Relaxed surfaces of YTiO3 (Pnma)

Miller indices refer to the conventional cell with roughly a = 5.7 Å, b = 7.6 Å, c = 5.3 Å. A slab's termination, or an adsorbate's site, needn't be the most stable one. Unless it was free, the lattice is the bulk crystal's, which may come from another functional.

A (100) slab with OH added as an adsorbate (1 H, 25 O, 8 Ti and 8 Y atoms, net moment 7 μB), relaxed in r2SCAN+U with the first 12 atoms held:
42
Lattice="5.3318 0 0 0 7.6133 0 0 0 26.0559" pbc="T T F"
O 0.867 3.985 6.617
O 0.867 7.437 6.618
O 3.273 5.711 7.101
Y 0.04 1.905 7.237
Ti 2.521 3.944 7.478
Ti 2.52 7.479 7.48
O 2.125 1.905 7.737
Y 0.003 5.711 7.816
O 4.286 0.428 8.582
O 4.287 3.376 8.581
O 1.726 4.225 9.296
O 1.72 7.198 9.299
Y 2.857 1.905 9.891
O 4.689 5.71 10.042
Ti 0.025 3.817 10.335
Ti 0.026 7.602 10.334
O 0.683 1.905 10.55
Y 2.576 5.713 10.806
O 3.732 3.371 11.448
O 3.736 0.449 11.456
O 1.07 4.246 12.106
O 1.051 7.17 12.104
Y 5.24 1.885 12.757
O 3.349 5.733 12.993
Ti 2.692 0.006 13.222
Ti 2.688 3.801 13.215
O 2.032 1.891 13.483
Y 0.187 5.698 13.651
O 4.364 3.4 14.235
O 4.385 0.464 14.334
O 1.603 7.15 14.93
O 1.598 4.222 14.982
Y 2.668 1.913 15.7
O 4.761 5.736 15.788
Ti 5.219 0.011 16.134
Ti 5.166 3.649 16.052
O 0.579 1.851 16.37
Y 2.626 5.723 16.383
O 3.609 0.247 16.898
O 3.518 3.625 16.917
O 1.024 6.813 17.618
H 1.354 7.463 18.245

A (100) slab with OH added as an adsorbate (1 H, 25 O, 8 Ti and 8 Y atoms, net moment 7 μB), relaxed in r2SCAN+U with the first 12 atoms held:
42
Lattice="5.3318 0 0 0 7.6133 0 0 0 26.0559" pbc="T T F"
O 0.867 3.985 6.617
O 0.867 7.437 6.618
O 3.273 5.711 7.101
Y 0.04 1.905 7.237
Ti 2.521 3.944 7.478
Ti 2.52 7.479 7.48
O 2.125 1.905 7.737
Y 0.003 5.711 7.816
O 4.286 0.428 8.582
O 4.287 3.376 8.581
O 1.726 4.225 9.296
O 1.72 7.198 9.299
Y 2.858 1.911 9.89
O 4.685 5.703 10.041
Ti 0.023 3.823 10.341
Ti 0.029 7.602 10.319
O 0.684 1.914 10.54
Y 2.578 5.705 10.814
O 3.753 0.425 11.434
O 3.718 3.353 11.456
O 1.027 4.28 12.114
O 1.097 7.202 12.106
Y 5.267 1.86 12.734
O 3.346 5.657 13.015
Ti 2.735 0.016 13.23
Ti 2.66 3.794 13.223
O 2.042 1.931 13.485
Y 0.193 5.792 13.652
O 4.384 0.385 14.22
O 4.362 3.264 14.297
O 1.572 4.286 14.98
O 1.636 7.209 14.953
Y 2.676 1.834 15.735
O 4.842 5.623 15.825
Ti 5.156 3.674 15.919
Ti 5.314 7.602 16.212
O 0.599 2.013 16.362
Y 2.688 5.756 16.398
O 3.604 0.203 16.886
O 3.585 3.589 16.855
O 1.124 6.724 17.708
H 1.49 7.324 18.364

A (100) slab with O added as an adsorbate (25 O, 8 Ti and 8 Y atoms, net moment 6 μB), relaxed in r2SCAN+U with the first 12 atoms held:
41
Lattice="5.3318 0 0 0 7.6133 0 0 0 26.0559" pbc="T T F"
O 0.867 3.985 6.617
O 0.867 7.437 6.618
O 3.273 5.711 7.101
Y 0.04 1.905 7.237
Ti 2.521 3.944 7.478
Ti 2.52 7.479 7.48
O 2.125 1.905 7.737
Y 0.003 5.711 7.816
O 4.286 0.428 8.582
O 4.287 3.376 8.581
O 1.726 4.225 9.296
O 1.72 7.198 9.299
Y 2.862 1.914 9.892
O 4.685 5.701 10.035
Ti 0.025 3.823 10.347
Ti 0.032 7.604 10.316
O 0.692 1.917 10.544
Y 2.582 5.701 10.812
O 3.762 0.425 11.432
O 3.722 3.351 11.464
O 1.033 4.277 12.122
O 1.113 7.218 12.1
Y 5.283 1.85 12.737
O 3.353 5.654 12.993
Ti 2.75 0.019 13.235
Ti 2.664 3.801 13.238
O 2.058 1.939 13.508
Y 0.197 5.816 13.639
O 4.394 0.37 14.202
O 4.37 3.258 14.307
O 1.585 4.292 15.033
O 1.65 7.208 14.956
O 4.796 5.653 15.745
Y 2.716 1.82 15.761
Ti 5.173 3.682 15.899
O 0.586 1.941 16.299
Ti 0.089 7.571 16.314
Y 2.693 5.798 16.477
O 3.691 0.201 16.879
O 3.644 3.595 16.878
O 1.064 6.834 17.546

A (100) slab with O added as an adsorbate (25 O, 8 Ti and 8 Y atoms, net moment 6 μB), relaxed in r2SCAN+U with the first 12 atoms held:
41
Lattice="5.3318 0 0 0 7.6133 0 0 0 26.0559" pbc="T T F"
O 0.867 3.985 6.617
O 0.867 7.437 6.618
O 3.273 5.711 7.101
Y 0.04 1.905 7.237
Ti 2.521 3.944 7.478
Ti 2.52 7.479 7.48
O 2.125 1.905 7.737
Y 0.003 5.711 7.816
O 4.286 0.428 8.582
O 4.287 3.376 8.581
O 1.726 4.225 9.296
O 1.72 7.198 9.299
Y 2.858 1.901 9.897
O 4.703 5.735 10.051
Ti 0.027 3.816 10.332
Ti 0.032 7.606 10.336
O 0.68 1.886 10.542
Y 2.58 5.71 10.796
O 3.758 3.386 11.422
O 3.715 0.458 11.484
O 1.101 4.229 12.097
O 1.115 7.186 12.097
Y 5.305 1.911 12.764
O 3.328 5.777 12.946
Ti 2.708 3.814 13.231
Ti 2.731 0.017 13.256
O 2.105 1.865 13.459
Y 0.173 5.713 13.628
O 4.315 0.461 14.178
O 4.397 3.434 14.172
O 1.697 7.156 14.818
O 1.641 4.274 14.936
O 4.771 5.741 15.675
Y 2.774 1.886 15.775
Ti 5.236 3.677 16.004
O 0.634 1.869 16.225
Ti 0.064 7.552 16.3
Y 2.697 5.749 16.446
O 3.685 0.219 16.88
O 3.592 3.639 16.891
O 1.072 6.81 17.497

A (100) slab (24 O, 8 Ti and 8 Y atoms, net moment 6 μB), relaxed in r2SCAN+U with the first 12 atoms held:
40
Lattice="5.3318 0 0 0 7.6133 0 0 0 26.0559" pbc="T T F"
O 0.867 3.985 6.617
O 0.867 7.437 6.618
O 3.273 5.711 7.101
Y 0.04 1.905 7.237
Ti 2.521 3.944 7.478
Ti 2.52 7.479 7.48
O 2.125 1.905 7.737
Y 0.003 5.711 7.816
O 4.286 0.428 8.582
O 4.287 3.376 8.581
O 1.726 4.225 9.296
O 1.72 7.198 9.299
Y 2.856 1.912 9.896
O 4.704 5.681 10.051
Ti 0.029 3.814 10.341
Ti 0.026 7.605 10.327
O 0.675 1.925 10.543
Y 2.582 5.715 10.797
O 3.75 0.415 11.414
O 3.714 3.337 11.492
O 1.117 4.255 12.098
O 1.088 7.202 12.099
Y 5.282 1.865 12.762
O 3.327 5.65 12.944
Ti 2.717 0.003 13.222
Ti 2.681 3.798 13.258
O 2.086 1.949 13.473
Y 0.153 5.743 13.637
O 4.372 0.378 14.188
O 4.341 3.364 14.185
O 1.675 4.301 14.798
O 1.637 7.174 14.935
O 4.759 5.636 15.715
Y 2.71 1.789 15.793
Ti 5.158 3.668 16.049
Ti 5.278 0.002 16.141
O 0.604 1.947 16.291
Y 2.679 5.713 16.383
O 3.579 0.115 16.924
O 3.485 3.598 16.879

A (100) slab with O2H added as an adsorbate (1 H, 26 O, 8 Ti and 8 Y atoms, net moment 7 μB), relaxed in r2SCAN+U with the first 12 atoms held:
43
Lattice="5.3318 0 0 0 7.6133 0 0 0 26.0559" pbc="T T F"
O 0.867 3.985 6.617
O 0.867 7.437 6.618
O 3.273 5.711 7.101
Y 0.04 1.905 7.237
Ti 2.521 3.944 7.478
Ti 2.52 7.479 7.48
O 2.125 1.905 7.737
Y 0.003 5.711 7.816
O 4.286 0.428 8.582
O 4.287 3.376 8.581
O 1.726 4.225 9.296
O 1.72 7.198 9.299
Y 2.86 1.907 9.891
O 4.687 5.71 10.037
Ti 0.028 3.817 10.334
Ti 0.027 7.603 10.333
O 0.689 1.906 10.552
Y 2.58 5.711 10.805
O 3.739 3.372 11.449
O 3.739 0.451 11.456
O 1.078 4.243 12.104
O 1.054 7.175 12.102
Y 5.245 1.891 12.753
O 3.352 5.74 12.985
Ti 2.69 0.012 13.223
Ti 2.692 3.803 13.222
O 2.029 1.894 13.501
Y 0.191 5.696 13.641
O 4.37 3.413 14.226
O 4.38 0.469 14.325
O 1.603 7.16 14.941
O 1.605 4.236 14.986
Y 2.652 1.918 15.73
O 4.755 5.739 15.759
Ti 5.158 3.668 16.045
Ti 5.205 0.037 16.093
O 0.563 1.86 16.339
Y 2.635 5.732 16.399
O 3.602 0.235 16.889
O 3.522 3.638 16.926
O 0.899 6.701 17.608
O 1.195 7.6 18.708
H 0.322 0.032 19.125

A (100) slab with O2H added as an adsorbate (1 H, 26 O, 8 Ti and 8 Y atoms, net moment 7 μB), relaxed in r2SCAN+U with the first 12 atoms held:
43
Lattice="5.3318 0 0 0 7.6133 0 0 0 26.0559" pbc="T T F"
O 0.867 3.985 6.617
O 0.867 7.437 6.618
O 3.273 5.711 7.101
Y 0.04 1.905 7.237
Ti 2.521 3.944 7.478
Ti 2.52 7.479 7.48
O 2.125 1.905 7.737
Y 0.003 5.711 7.816
O 4.286 0.428 8.582
O 4.287 3.376 8.581
O 1.726 4.225 9.296
O 1.72 7.198 9.299
Y 2.861 1.905 9.892
O 4.688 5.706 10.037
Ti 0.028 3.816 10.335
Ti 0.028 7.6 10.332
O 0.688 1.908 10.545
Y 2.58 5.71 10.805
O 3.746 0.447 11.453
O 3.738 3.37 11.452
O 1.074 4.236 12.115
O 1.063 7.167 12.096
Y 5.252 1.89 12.749
O 3.358 5.734 12.98
Ti 2.7 3.8 13.221
Ti 2.698 7.612 13.229
O 2.039 1.885 13.474
Y 0.2 5.703 13.644
O 4.353 3.373 14.241
O 4.402 0.471 14.32
O 1.611 7.144 14.941
O 1.606 4.205 15.019
Y 2.689 1.943 15.686
O 4.742 5.742 15.725
Ti 5.194 3.689 16.044
Ti 5.233 0.04 16.078
O 0.615 1.811 16.37
Y 2.675 5.711 16.468
O 3.603 0.272 16.857
O 3.562 3.623 16.924
O 0.812 6.447 17.573
H 2.201 7.57 18.389
O 1.872 6.671 18.572

A (100) slab with O2H added as an adsorbate (1 H, 26 O, 8 Ti and 8 Y atoms, net moment 7 μB), relaxed in r2SCAN+U with the first 12 atoms held:
43
Lattice="5.3318 0 0 0 7.6133 0 0 0 26.0559" pbc="T T F"
O 0.867 3.985 6.617
O 0.867 7.437 6.618
O 3.273 5.711 7.101
Y 0.04 1.905 7.237
Ti 2.521 3.944 7.478
Ti 2.52 7.479 7.48
O 2.125 1.905 7.737
Y 0.003 5.711 7.816
O 4.286 0.428 8.582
O 4.287 3.376 8.581
O 1.726 4.225 9.296
O 1.72 7.198 9.299
Y 2.862 1.912 9.891
O 4.685 5.702 10.036
Ti 0.026 3.823 10.342
Ti 0.032 7.602 10.317
O 0.692 1.916 10.542
Y 2.582 5.703 10.814
O 3.761 0.426 11.434
O 3.726 3.352 11.458
O 1.035 4.278 12.113
O 1.108 7.208 12.104
Y 5.275 1.86 12.733
O 3.352 5.659 13.005
Ti 2.741 0.02 13.235
Ti 2.665 3.794 13.227
O 2.046 1.935 13.502
Y 0.199 5.793 13.64
O 4.389 0.389 14.212
O 4.367 3.269 14.294
O 1.584 4.296 14.995
O 1.64 7.204 14.954
Y 2.684 1.842 15.761
O 4.835 5.63 15.791
Ti 5.162 3.681 15.909
Ti 5.323 0.002 16.188
O 0.591 2.005 16.325
Y 2.701 5.763 16.419
O 3.61 0.181 16.859
O 3.607 3.6 16.87
O 1.003 6.689 17.68
O 1.531 7.486 18.808
H 0.74 7.51 19.364

A (100) slab with O2H added as an adsorbate (1 H, 26 O, 8 Ti and 8 Y atoms, net moment 7 μB), relaxed in r2SCAN+U with the first 12 atoms held:
43
Lattice="5.3318 0 0 0 7.6133 0 0 0 26.0559" pbc="T T F"
O 0.867 3.985 6.617
O 0.867 7.437 6.618
O 3.273 5.711 7.101
Y 0.04 1.905 7.237
Ti 2.521 3.944 7.478
Ti 2.52 7.479 7.48
O 2.125 1.905 7.737
Y 0.003 5.711 7.816
O 4.286 0.428 8.582
O 4.287 3.376 8.581
O 1.726 4.225 9.296
O 1.72 7.198 9.299
Y 2.865 1.897 9.896
O 4.689 5.731 10.04
Ti 0.026 3.82 10.331
Ti 0.031 7.604 10.347
O 0.687 1.893 10.557
Y 2.563 5.706 10.802
O 3.748 3.377 11.44
O 3.733 0.472 11.514
O 1.076 4.236 12.095
O 1.08 7.158 12.085
Y 5.305 1.948 12.774
O 3.38 5.72 12.955
Ti 2.733 0.039 13.237
Ti 2.732 3.828 13.223
O 2.076 1.96 13.528
Y 0.211 5.701 13.62
O 4.433 3.451 14.25
O 4.443 0.513 14.329
O 1.702 7.206 14.886
O 1.673 4.281 14.994
Y 2.729 2.008 15.748
O 4.835 5.794 15.76
Ti 5.254 0.099 16.073
Ti 5.233 3.724 16.064
O 0.636 1.917 16.341
Y 2.702 5.785 16.391
O 3.661 0.291 16.874
O 3.593 3.711 16.952
O 0.983 6.77 17.59
O 1.374 0.043 18.675
H 0.553 0.055 19.189

A (100) slab with O2H added as an adsorbate (1 H, 26 O, 8 Ti and 8 Y atoms, net moment 7 μB), relaxed in r2SCAN+U with the first 12 atoms held:
43
Lattice="5.3318 0 0 0 7.6133 0 0 0 26.0559" pbc="T T F"
O 0.867 3.985 6.617
O 0.867 7.437 6.618
O 3.273 5.711 7.101
Y 0.04 1.905 7.237
Ti 2.521 3.944 7.478
Ti 2.52 7.479 7.48
O 2.125 1.905 7.737
Y 0.003 5.711 7.816
O 4.286 0.428 8.582
O 4.287 3.376 8.581
O 1.726 4.225 9.296
O 1.72 7.198 9.299
Y 2.857 1.904 9.892
O 4.689 5.708 10.043
Ti 0.025 3.817 10.333
Ti 0.026 7.601 10.334
O 0.681 1.906 10.544
Y 2.576 5.713 10.805
O 3.732 3.372 11.45
O 3.738 0.448 11.455
O 1.068 4.237 12.114
O 1.055 7.169 12.102
Y 5.247 1.89 12.749
O 3.35 5.733 12.985
Ti 2.694 0 13.231
Ti 2.694 3.8 13.217
O 2.039 1.885 13.47
Y 0.193 5.703 13.647
O 4.355 3.379 14.24
O 4.401 0.469 14.324
O 1.61 7.146 14.946
O 1.602 4.205 15.014
Y 2.685 1.941 15.684
O 4.743 5.748 15.737
Ti 5.19 3.682 16.042
Ti 5.23 0.039 16.087
O 0.606 1.815 16.366
Y 2.665 5.704 16.457
O 3.602 0.279 16.871
O 3.55 3.624 16.914
O 0.834 6.482 17.576
H 2.291 7.564 18.325
O 1.89 6.706 18.572

A (100) slab with O2H added as an adsorbate (1 H, 26 O, 8 Ti and 8 Y atoms, net moment 7 μB), relaxed in r2SCAN+U with the first 12 atoms held:
43
Lattice="5.3318 0 0 0 7.6133 0 0 0 26.0559" pbc="T T F"
O 0.867 3.985 6.617
O 0.867 7.437 6.618
O 3.273 5.711 7.101
Y 0.04 1.905 7.237
Ti 2.521 3.944 7.478
Ti 2.52 7.479 7.48
O 2.125 1.905 7.737
Y 0.003 5.711 7.816
O 4.286 0.428 8.582
O 4.287 3.376 8.581
O 1.726 4.225 9.296
O 1.72 7.198 9.299
Y 2.859 1.912 9.89
O 4.686 5.702 10.042
Ti 0.023 3.823 10.341
Ti 0.03 7.603 10.318
O 0.685 1.915 10.539
Y 2.579 5.705 10.814
O 3.755 0.425 11.434
O 3.718 3.352 11.458
O 1.028 4.276 12.115
O 1.101 7.206 12.106
Y 5.272 1.86 12.733
O 3.345 5.656 13.01
Ti 2.737 0.017 13.235
Ti 2.661 3.791 13.228
O 2.044 1.932 13.5
Y 0.194 5.792 13.641
O 4.392 0.382 14.21
O 4.365 3.265 14.292
O 1.577 4.288 14.993
O 1.637 7.203 14.961
Y 2.674 1.832 15.762
O 4.829 5.623 15.796
Ti 5.158 3.677 15.907
Ti 5.315 7.609 16.194
O 0.583 2.004 16.334
Y 2.695 5.756 16.42
O 3.598 0.176 16.863
O 3.595 3.595 16.861
O 0.987 6.658 17.677
O 1.557 7.406 18.824
H 0.819 7.316 19.441

A (100) slab with CO added as an adsorbate (1 C, 49 O, 16 Ti and 16 Y atoms, net moment 12 μB), relaxed in r2SCAN+U with the first 24 atoms held:
82
Lattice="5.3318 7.6133 0 -5.3318 7.6133 0 0 0 26.0559" pbc="T T F"
O 0.87 3.984 6.618
O -4.461 7.435 6.618
O 0.871 7.435 6.618
O 0.871 11.596 6.618
O -2.055 5.709 7.105
O 3.279 5.709 7.107
Y 0.041 1.903 7.237
Y 0.042 9.516 7.237
Ti 2.523 3.943 7.48
Ti -2.809 7.476 7.479
Ti 2.524 7.475 7.48
Ti 2.523 11.556 7.479
O -3.207 9.517 7.741
O 2.127 9.516 7.74
Y 0.008 5.71 7.817
Y 0.01 13.322 7.819
O -1.043 3.377 8.582
O -1.043 8.042 8.581
O 4.289 8.043 8.583
O -1.043 10.989 8.582
O 1.721 4.224 9.296
O -3.612 7.192 9.294
O 1.721 7.194 9.295
O 1.72 11.838 9.294
Y -2.477 9.532 9.899
Y 2.867 9.501 9.897
O -0.64 5.732 10.052
O -0.633 13.325 10.051
Ti 0.027 3.81 10.335
Ti -5.3 7.608 10.343
Ti 0.028 7.604 10.327
Ti 0.024 11.431 10.343
O 0.681 9.511 10.541
O 0.688 1.893 10.559
Y -2.773 5.696 10.785
Y 2.588 5.718 10.807
O -1.586 3.368 11.434
O 3.741 8.035 11.468
O -1.62 8.097 11.486
O -1.589 10.993 11.459
O 1.085 4.236 12.066
O -4.214 7.171 12.098
O 1.078 7.197 12.076
O 1.084 11.849 12.134
Y -0.073 1.873 12.794
Y -0.006 9.527 12.757
O -2.002 5.788 12.904
O 3.337 5.674 13.028
Ti -2.58 3.79 13.238
Ti -2.556 7.631 13.224
Ti -2.658 11.398 13.24
Ti 2.692 7.61 13.282
Y 0.22 5.71 13.539
O -3.262 9.522 13.488
O 2.076 9.473 13.536
Y 0.205 13.367 13.665
O -1.001 3.322 14.243
O 4.465 7.887 14.229
O -1.06 8.152 14.176
O -0.887 11.022 14.25
O -3.613 7.195 14.814
O 1.559 4.328 14.973
O 1.551 7.107 14.961
O 1.647 11.833 14.959
O -0.891 5.745 15.385
Y -2.62 9.399 15.821
Y 2.761 9.649 15.806
Ti -0.081 11.227 15.917
O -0.19 13.269 16.041
Ti -0.092 0.21 16.081
O 0.577 1.939 16.319
Ti -0.026 4.174 16.297
Ti 0.002 7.191 16.327
O 0.629 9.576 16.348
Y 2.771 5.689 16.421
Y -2.792 5.775 16.417
O -1.652 11.153 16.801
O -1.752 3.784 16.945
O -1.815 7.71 16.911
O 3.584 7.828 16.873
C 0.626 5.82 17.485
O 1.189 4.656 17.85

A (100) slab with CO added as an adsorbate (1 C, 49 O, 16 Ti and 16 Y atoms, net moment 14 μB), relaxed in r2SCAN+U with the first 24 atoms held:
82
Lattice="5.3318 7.6133 0 -5.3318 7.6133 0 0 0 26.0559" pbc="T T F"
O 0.87 3.984 6.618
O -4.461 7.435 6.618
O 0.871 7.435 6.618
O 0.871 11.596 6.618
O -2.055 5.709 7.105
O 3.279 5.709 7.107
Y 0.041 1.903 7.237
Y 0.042 9.516 7.237
Ti 2.523 3.943 7.48
Ti -2.809 7.476 7.479
Ti 2.524 7.475 7.48
Ti 2.523 11.556 7.479
O -3.207 9.517 7.741
O 2.127 9.516 7.74
Y 0.008 5.71 7.817
Y 0.01 13.322 7.819
O -1.043 3.377 8.582
O -1.043 8.042 8.581
O 4.289 8.043 8.583
O -1.043 10.989 8.582
O 1.721 4.224 9.296
O -3.612 7.192 9.294
O 1.721 7.194 9.295
O 1.72 11.838 9.294
Y -2.476 9.519 9.893
Y 2.862 9.513 9.898
O -0.637 13.321 10.045
O -0.641 5.69 10.05
Ti 0.025 3.813 10.338
Ti -5.309 7.601 10.338
Ti 0.028 7.602 10.333
Ti 0.034 11.43 10.332
O 0.692 9.517 10.546
O 0.669 1.908 10.55
Y -2.765 5.723 10.8
Y 2.582 5.703 10.8
O -1.588 8.048 11.449
O 3.738 8.042 11.448
O -1.587 10.975 11.442
O -1.625 3.343 11.501
O 1.072 4.217 12.08
O -4.246 7.185 12.113
O 1.069 7.178 12.093
O 1.121 11.874 12.097
Y -0.07 9.524 12.75
Y -0.072 1.871 12.776
O -1.986 5.662 12.951
O 3.327 5.7 12.987
Ti -2.622 7.622 13.238
Ti 2.683 7.61 13.223
Ti -2.633 11.4 13.228
Ti -2.619 3.805 13.25
O -3.29 9.522 13.501
O 2.064 9.544 13.476
Y 0.218 5.659 13.607
Y 0.154 13.345 13.676
O -1.061 3.311 14.225
O 4.393 7.963 14.247
O -0.893 11.063 14.201
O -0.949 8.082 14.289
O 1.685 11.901 14.8
O 1.575 4.218 14.948
O 1.573 7.121 14.923
O -3.698 7.212 14.954
O -0.723 5.736 15.579
Y -2.765 9.525 15.761
Y 2.772 9.507 15.759
O -0.42 13.277 15.885
Ti -0.144 11.237 16.032
Ti -0.12 7.657 16.058
Ti 5.205 7.737 16.102
Ti -0.082 3.923 16.323
O 0.611 9.45 16.293
O 0.494 1.919 16.421
Y -2.712 5.705 16.362
Y 2.672 5.685 16.405
O -1.933 3.652 16.855
O -1.752 7.812 16.861
O 3.556 7.779 16.919
O -1.753 11.156 16.895
C 0.561 5.238 17.587
O 0.763 6.521 17.564

A (100) slab with CO added as an adsorbate (1 C, 49 O, 16 Ti and 16 Y atoms, net moment 14 μB), relaxed in r2SCAN+U with the first 24 atoms held:
82
Lattice="5.3318 7.6133 0 -5.3318 7.6133 0 0 0 26.0559" pbc="T T F"
O 0.87 3.984 6.618
O -4.461 7.435 6.618
O 0.871 7.435 6.618
O 0.871 11.596 6.618
O -2.055 5.709 7.105
O 3.279 5.709 7.107
Y 0.041 1.903 7.237
Y 0.042 9.516 7.237
Ti 2.523 3.943 7.48
Ti -2.809 7.476 7.479
Ti 2.524 7.475 7.48
Ti 2.523 11.556 7.479
O -3.207 9.517 7.741
O 2.127 9.516 7.74
Y 0.008 5.71 7.817
Y 0.01 13.322 7.819
O -1.043 3.377 8.582
O -1.043 8.042 8.581
O 4.289 8.043 8.583
O -1.043 10.989 8.582
O 1.721 4.224 9.296
O -3.612 7.192 9.294
O 1.721 7.194 9.295
O 1.72 11.838 9.294
Y -2.475 9.513 9.906
Y 2.858 9.521 9.894
O -0.632 13.326 10.05
O -0.636 5.709 10.057
Ti 0.032 3.81 10.333
Ti -5.302 7.61 10.33
Ti 0.024 7.593 10.324
Ti 0.023 11.439 10.326
O 0.684 1.898 10.534
O 0.664 9.513 10.525
Y -2.756 5.719 10.811
Y 2.584 5.705 10.811
O -1.583 3.376 11.442
O 3.758 8.059 11.443
O -1.62 8.03 11.458
O -1.611 10.979 11.458
O 1.134 4.237 12.098
O -4.223 7.2 12.135
O 1.108 7.182 12.082
O 1.076 11.853 12.067
Y -0.063 9.512 12.702
Y -0.053 1.888 12.762
O -2.056 5.744 12.976
O 3.331 5.655 12.958
Ti -2.65 3.785 13.228
Ti 2.727 7.639 13.227
Ti -2.682 7.657 13.325
O -3.188 9.51 13.34
Ti -2.653 11.394 13.304
O 2.022 9.543 13.503
Y 0.125 5.751 13.58
Y 0.162 13.259 13.626
O -0.928 7.923 14.086
O -0.931 11.059 14.112
O -0.89 3.46 14.166
O 4.341 8.07 14.245
O 1.679 4.378 14.761
O -3.673 7.079 14.834
O 1.613 7.237 14.961
O 1.613 11.853 14.974
O -0.522 5.72 15.744
O -0.593 13.252 15.728
Y 2.756 9.444 15.753
Ti -0.139 7.817 15.917
Ti -0.115 3.726 15.973
Ti -0.26 11.206 16.001
O 0.538 1.979 16.243
Ti -5.294 7.559 16.248
Y 2.696 5.766 16.322
Y -2.635 5.659 16.372
O 0.642 9.53 16.396
O -1.724 3.628 16.889
O 3.558 7.75 16.911
O -1.659 7.764 16.973
O -1.861 11.23 17.04
Y -2.992 9.327 17.47
C -4.282 7.281 17.897
O -3.728 7.685 18.949

A (100) slab with CO added as an adsorbate (1 C, 49 O, 16 Ti and 16 Y atoms, net moment 12 μB), relaxed in r2SCAN+U with the first 24 atoms held:
82
Lattice="5.3318 7.6133 0 -5.3318 7.6133 0 0 0 26.0559" pbc="T T F"
O 0.87 3.984 6.618
O -4.461 7.435 6.618
O 0.871 7.435 6.618
O 0.871 11.596 6.618
O -2.055 5.709 7.105
O 3.279 5.709 7.107
Y 0.041 1.903 7.237
Y 0.042 9.516 7.237
Ti 2.523 3.943 7.48
Ti -2.809 7.476 7.479
Ti 2.524 7.475 7.48
Ti 2.523 11.556 7.479
O -3.207 9.517 7.741
O 2.127 9.516 7.74
Y 0.008 5.71 7.817
Y 0.01 13.322 7.819
O -1.043 3.377 8.582
O -1.043 8.042 8.581
O 4.289 8.043 8.583
O -1.043 10.989 8.582
O 1.721 4.224 9.296
O -3.612 7.192 9.294
O 1.721 7.194 9.295
O 1.72 11.838 9.294
Y -2.484 9.531 9.897
Y 2.872 9.503 9.901
O -0.634 5.709 10.035
O -0.632 13.331 10.055
Ti 0.021 3.813 10.324
Ti 0.03 7.614 10.312
Ti 0.031 11.424 10.346
Ti -5.306 7.604 10.355
O 0.704 9.528 10.547
O 0.668 1.888 10.559
Y -2.757 5.714 10.786
Y 2.593 5.7 10.804
O -1.59 3.352 11.442
O -1.561 8.076 11.418
O 3.705 8.033 11.51
O -1.603 10.994 11.461
O 1.071 4.247 12.056
O -4.255 7.187 12.113
O 1.14 7.189 12.094
O 1.059 11.843 12.141
Y -0.095 1.912 12.792
Y -0.034 9.513 12.755
O -1.994 5.717 12.866
O 3.328 5.707 13.024
Ti -2.606 3.8 13.219
Ti 2.654 3.796 13.246
Ti -2.593 7.666 13.215
Ti 2.647 7.603 13.32
Y 0.133 5.687 13.493
O 2.115 9.441 13.505
O -3.319 9.598 13.519
Y 0.209 13.373 13.675
O 4.351 7.93 14.217
O -1.017 8.146 14.197
O -0.892 11.041 14.236
O -1.012 3.347 14.259
O 1.614 7.09 14.813
O -3.731 7.245 14.915
O 1.532 4.361 14.989
O 1.642 11.833 14.966
O -0.911 5.787 15.379
Y -2.691 9.387 15.796
Y 2.82 9.735 15.82
Ti -0.1 11.201 15.905
O -0.235 13.241 16.042
Ti -0.117 0.229 16.087
O 0.506 1.963 16.348
Ti -0.033 4.251 16.305
Ti -0.039 7.274 16.275
O 0.656 9.539 16.291
Y 2.788 5.674 16.418
Y -2.823 5.817 16.412
O 3.539 7.833 16.844
O -1.666 11.12 16.791
O -1.82 7.736 16.919
O -1.753 3.853 16.975
C 0.631 5.923 17.444
O 1.179 4.759 17.845

A (100) slab with CO added as an adsorbate (1 C, 49 O, 16 Ti and 16 Y atoms, net moment 12 μB), relaxed in r2SCAN+U with the first 24 atoms held:
82
Lattice="5.3318 7.6133 0 -5.3318 7.6133 0 0 0 26.0559" pbc="T T F"
O 0.87 3.984 6.618
O -4.461 7.435 6.618
O 0.871 7.435 6.618
O 0.871 11.596 6.618
O -2.055 5.709 7.105
O 3.279 5.709 7.107
Y 0.041 1.903 7.237
Y 0.042 9.516 7.237
Ti 2.523 3.943 7.48
Ti -2.809 7.476 7.479
Ti 2.524 7.475 7.48
Ti 2.523 11.556 7.479
O -3.207 9.517 7.741
O 2.127 9.516 7.74
Y 0.008 5.71 7.817
Y 0.01 13.322 7.819
O -1.043 3.377 8.582
O -1.043 8.042 8.581
O 4.289 8.043 8.583
O -1.043 10.989 8.582
O 1.721 4.224 9.296
O -3.612 7.192 9.294
O 1.721 7.194 9.295
O 1.72 11.838 9.294
Y -2.471 9.529 9.898
Y 2.859 9.5 9.898
O -0.64 5.735 10.049
O -0.633 13.325 10.049
Ti 0.03 3.811 10.324
Ti -5.302 7.607 10.346
Ti 0.025 7.606 10.334
Ti 0.025 11.43 10.338
O 0.695 1.892 10.545
O 0.672 9.509 10.556
Y -2.771 5.701 10.784
Y 2.591 5.714 10.81
O -1.574 3.372 11.422
O -1.635 8.097 11.496
O 3.741 8.052 11.464
O -1.588 11.004 11.462
O 1.101 4.211 12.084
O -4.238 7.166 12.117
O 1.064 7.169 12.065
O 1.1 11.846 12.109
Y -0.044 1.915 12.762
Y -0.052 9.567 12.787
O -2.005 5.786 12.904
O 3.348 5.731 13.026
Ti -2.57 3.783 13.224
Ti -2.586 7.631 13.229
Ti 2.656 7.615 13.256
Ti -2.627 11.408 13.265
Y 0.21 5.695 13.539
O -3.264 9.512 13.502
O 2.06 9.473 13.508
Y 0.211 13.253 13.668
O -0.983 3.337 14.222
O -1.088 8.163 14.196
O -0.88 11.146 14.23
O 4.422 8.02 14.27
O -3.647 7.154 14.812
O 1.549 7.068 14.931
O 1.665 11.784 14.941
O 1.556 4.292 15.003
O -0.888 5.737 15.394
Y -2.578 9.389 15.84
Y 2.732 9.668 15.766
Ti 5.179 7.771 15.949
Ti -0.031 11.146 16.084
O -0.166 13.421 16.065
Ti -0.012 4.202 16.31
Ti -0.001 7.208 16.329
O 0.624 1.771 16.354
Y -2.799 5.692 16.41
Y 2.776 5.654 16.418
O 0.62 9.405 16.355
O 3.606 7.863 16.81
O -1.717 3.745 16.939
O -1.855 7.654 16.919
O -1.677 11.169 16.862
C 0.64 5.837 17.486
O 1.189 4.668 17.861
